Relaxed structures: Fr3CuAg2Sb2

In Fr3CuAg2Sb2, every Sb atom was replaced by P, As or Bi. Each began in the structure of Fr3CuAg2Sb2, and the atoms and the lattice relaxed within its symmetry.

Fr3CuAg2P2 (C2/m), relaxed in PBEsol:
{"group": "C2/m", "cell": {"a": 10.847, "b": 6.413, "c": 7.917, "beta": 117.28}, "sites": [["Ag", "4f", 0.25, 0.25, 0.5], ["Cu", "2c", 0, 0, 0.5], ["Fr", "2a", 0, 0, 0], ["Fr", "4i", 0.0882, 0.5, 0.7789], ["P", "4i", 0.2226, 0, 0.7098]]}

Fr3CuAg2P2 (C2/m), relaxed in r2SCAN:
{"group": "C2/m", "cell": {"a": 11.089, "b": 6.573, "c": 8.028, "beta": 117.51}, "sites": [["Ag", "4f", 0.25, 0.25, 0.5], ["Cu", "2c", 0, 0, 0.5], ["Fr", "2a", 0, 0, 0], ["Fr", "4i", 0.088, 0.5, 0.7791], ["P", "4i", 0.22, 0, 0.7036]]}

Fr3CuAg2As2 (C2/m), relaxed in PBEsol:
{"group": "C2/m", "cell": {"a": 11.032, "b": 6.432, "c": 8.176, "beta": 117.9}, "sites": [["Ag", "4f", 0.25, 0.25, 0.5], ["As", "4i", 0.2286, 0, 0.7225], ["Cu", "2c", 0, 0, 0.5], ["Fr", "2a", 0, 0, 0], ["Fr", "4i", 0.0857, 0.5, 0.7722]]}

Fr3CuAg2As2 (C2/m), relaxed in r2SCAN:
{"group": "C2/m", "cell": {"a": 11.275, "b": 6.598, "c": 8.288, "beta": 118.06}, "sites": [["Ag", "4f", 0.25, 0.25, 0.5], ["As", "4i", 0.2259, 0, 0.7162], ["Cu", "2c", 0, 0, 0.5], ["Fr", "2a", 0, 0, 0], ["Fr", "4i", 0.0859, 0.5, 0.773]]}

Fr3CuAg2Bi2 (C2/m), relaxed in PBEsol:
{"group": "C2/m", "cell": {"a": 11.631, "b": 6.714, "c": 8.717, "beta": 118.02}, "sites": [["Ag", "4f", 0.25, 0.25, 0.5], ["Bi", "4i", 0.2376, 0, 0.7434], ["Cu", "2c", 0, 0, 0.5], ["Fr", "2a", 0, 0, 0], ["Fr", "4i", 0.0786, 0.5, 0.7555]]}

Fr3CuAg2Bi2 (C2/m), relaxed in r2SCAN:
{"group": "C2/m", "cell": {"a": 11.915, "b": 6.868, "c": 8.865, "beta": 118.46}, "sites": [["Ag", "4f", 0.25, 0.25, 0.5], ["Bi", "4i", 0.2356, 0, 0.7377], ["Cu", "2c", 0, 0, 0.5], ["Fr", "2a", 0, 0, 0], ["Fr", "4i", 0.0784, 0.5, 0.7555]]}

Fr3CuAg2Bi2 (C2/m), held on the lattice of Fr3CuAg2Sb2, relaxed in HSE06:
{"group": "C2/m", "cell": {"a": 11.878, "b": 6.877, "c": 8.752, "beta": 118.23}, "sites": [["Ag", "4f", 0.25, 0.25, 0.5], ["Bi", "4i", 0.2369, 0, 0.741], ["Cu", "2c", 0, 0, 0.5], ["Fr", "2a", 0, 0, 0], ["Fr", "4i", 0.0798, 0.5, 0.7588]]}

Fr3CuAg2Bi2 (C2/m), held on the lattice of Fr3CuAg2Sb2, relaxed in PBEsol:
{"group": "C2/m", "cell": {"a": 11.494, "b": 6.648, "c": 8.576, "beta": 117.99}, "sites": [["Ag", "4f", 0.25, 0.25, 0.5], ["Bi", "4i", 0.2389, 0, 0.7487], ["Cu", "2c", 0, 0, 0.5], ["Fr", "2a", 0, 0, 0], ["Fr", "4i", 0.0776, 0.5, 0.7538]]}

Fr3CuAg2Bi2 (C2/m), held on the lattice of Fr3CuAg2Sb2, relaxed in r2SCAN:
{"group": "C2/m", "cell": {"a": 11.791, "b": 6.819, "c": 8.718, "beta": 118.36}, "sites": [["Ag", "4f", 0.25, 0.25, 0.5], ["Bi", "4i", 0.2364, 0, 0.7422], ["Cu", "2c", 0, 0, 0.5], ["Fr", "2a", 0, 0, 0], ["Fr", "4i", 0.0779, 0.5, 0.7553]]}
